Relaxed structures from a DFT study of one Cu atom on free-standing monolayer 1H-MoSe2 with two Se vacancies, one in each face and as close as they can be

They can include metastable forms and reference structures, such as a clean host or a free molecule. Learned potentials proposed many of the starting structures, and made any amorphous part.

A slab (CuMo27Se52, net moment 1 μB), relaxed in r2SCAN+rVV10:
80
Lattice="14.8664 8.5831 0 -14.8664 8.5831 0 0 0 17" pbc="T T F"
Se 1.575 2.73 6.724
Se -1.616 2.797 6.696
Se 4.926 2.844 6.716
Se -4.945 2.858 6.71
Se -6.615 5.728 6.71
Se -3.301 5.709 6.709
Se -0.003 5.697 6.714
Se 3.286 5.678 6.716
Se 6.612 5.719 6.713
Se 9.947 5.744 6.714
Se -11.711 8.58 6.721
Se -8.305 8.59 6.715
Se -4.962 8.594 6.713
Se -1.654 8.584 6.71
Se 1.652 8.574 6.71
Se 4.96 8.572 6.714
Se 8.298 8.588 6.713
Se 11.691 8.607 6.723
Se 6.605 11.442 6.71
Se -6.608 11.451 6.713
Se -3.279 11.478 6.713
Se 0.003 11.457 6.71
Se 3.292 11.454 6.709
Se 4.934 14.315 6.714
Se -1.564 14.41 6.724
Se 1.615 14.371 6.695
Mo -1.473 0.943 8.364
Mo -6.606 3.816 8.365
Mo -3.289 3.794 8.364
Mo -0.016 3.775 8.373
Mo 3.265 3.759 8.372
Mo 6.596 3.808 8.368
Mo -8.277 6.679 8.367
Mo -4.955 6.675 8.364
Mo -1.653 6.667 8.365
Mo 1.645 6.658 8.367
Mo 4.947 6.656 8.366
Mo 8.28 6.679 8.366
Mo 11.616 6.708 8.368
Mo -13.439 9.399 8.385
Mo -9.977 9.531 8.372
Mo -6.628 9.54 8.366
Mo 0.002 9.539 8.365
Mo 3.302 9.538 8.365
Mo 6.624 9.531 8.365
Mo 9.962 9.545 8.367
Mo -3.3 9.555 8.365
Mo -4.942 12.415 8.366
Mo -1.618 12.441 8.367
Mo 1.642 12.423 8.364
Mo 4.947 12.402 8.366
Mo 3.263 15.266 8.373
Mo 0.087 15.426 8.366
Se 1.582 2.747 10.024
Se -1.626 2.8 10.035
Se 4.933 2.848 10.024
Se -4.947 2.861 10.019
Se -6.613 5.728 10.02
Se -3.303 5.709 10.02
Se -0.005 5.704 10.023
Se 3.288 5.684 10.02
Se 6.612 5.72 10.019
Se 9.945 5.742 10.019
Se -11.692 8.579 10.026
Se -8.298 8.589 10.02
Se -4.961 8.593 10.016
Se -1.654 8.584 10.019
Se 1.653 8.576 10.02
Se 4.959 8.574 10.016
Se 8.295 8.588 10.019
Se 11.691 8.611 10.011
Se 6.606 11.442 10.019
Se -6.606 11.45 10.019
Se -3.281 11.475 10.019
Se 0.004 11.453 10.019
Se 3.292 11.452 10.02
Se 4.939 14.31 10.023
Se -1.562 14.407 10.01
Se 1.614 14.359 10.036
Cu 14.801 8.55 10.305

A slab (CuMo27Se52, net moment 1 μB), relaxed in r2SCAN+rVV10:
80
Lattice="14.8664 8.5831 0 -14.8664 8.5831 0 0 0 17" pbc="T T F"
Se -1.578 2.756 6.723
Se 1.613 2.821 6.695
Se -4.928 2.868 6.716
Se 4.942 2.882 6.709
Se -6.614 5.743 6.713
Se -3.288 5.702 6.715
Se 0 5.722 6.714
Se 3.299 5.732 6.708
Se -9.95 5.768 6.714
Se 6.613 5.752 6.709
Se 9.931 5.756 6.714
Se -11.696 8.632 6.723
Se -8.301 8.612 6.712
Se -4.963 8.597 6.713
Se -1.655 8.598 6.71
Se 1.652 8.607 6.71
Se 4.96 8.617 6.713
Se 8.303 8.614 6.715
Se 11.71 8.605 6.722
Se -6.608 11.467 6.71
Se -3.295 11.478 6.708
Se -0.005 11.481 6.709
Se 3.277 11.501 6.712
Se 6.605 11.475 6.713
Se -1.617 14.395 6.695
Se 1.563 14.432 6.723
Mo -1.427 0.843 8.385
Mo 1.466 0.969 8.364
Mo -6.598 3.832 8.367
Mo -3.268 3.784 8.372
Mo 0.013 3.8 8.373
Mo 3.286 3.818 8.364
Mo 6.603 3.84 8.364
Mo -11.618 6.731 8.368
Mo -8.283 6.703 8.365
Mo -4.949 6.68 8.366
Mo -1.648 6.683 8.367
Mo 1.651 6.691 8.365
Mo 4.953 6.699 8.364
Mo 8.275 6.703 8.367
Mo 11.601 6.707 8.373
Mo -9.965 9.57 8.366
Mo -6.627 9.556 8.364
Mo -3.305 9.562 8.364
Mo -0.004 9.563 8.364
Mo 3.298 9.579 8.365
Mo 6.626 9.564 8.366
Mo 9.975 9.555 8.372
Mo -4.949 12.426 8.365
Mo -1.644 12.447 8.364
Mo 4.94 12.439 8.365
Mo 1.616 12.464 8.366
Mo -0.087 15.448 8.365
Se -1.585 2.772 10.025
Se 1.623 2.825 10.035
Se -4.935 2.872 10.024
Se 4.945 2.885 10.019
Se -6.615 5.745 10.019
Se -3.291 5.709 10.02
Se 0.002 5.728 10.023
Se 3.3 5.733 10.02
Se -9.947 5.766 10.019
Se 6.611 5.751 10.019
Se 9.926 5.752 10.023
Se -11.695 8.635 10.01
Se -8.299 8.612 10.018
Se -4.962 8.598 10.015
Se -1.655 8.6 10.019
Se 1.652 8.608 10.018
Se 4.959 8.616 10.015
Se 8.296 8.613 10.02
Se 11.691 8.603 10.025
Se -6.608 11.466 10.018
Se -3.295 11.476 10.02
Se -0.006 11.477 10.019
Se 3.278 11.499 10.018
Se 6.603 11.474 10.019
Se -1.615 14.383 10.035
Se 1.561 14.429 10.01
Cu -14.805 8.572 10.305
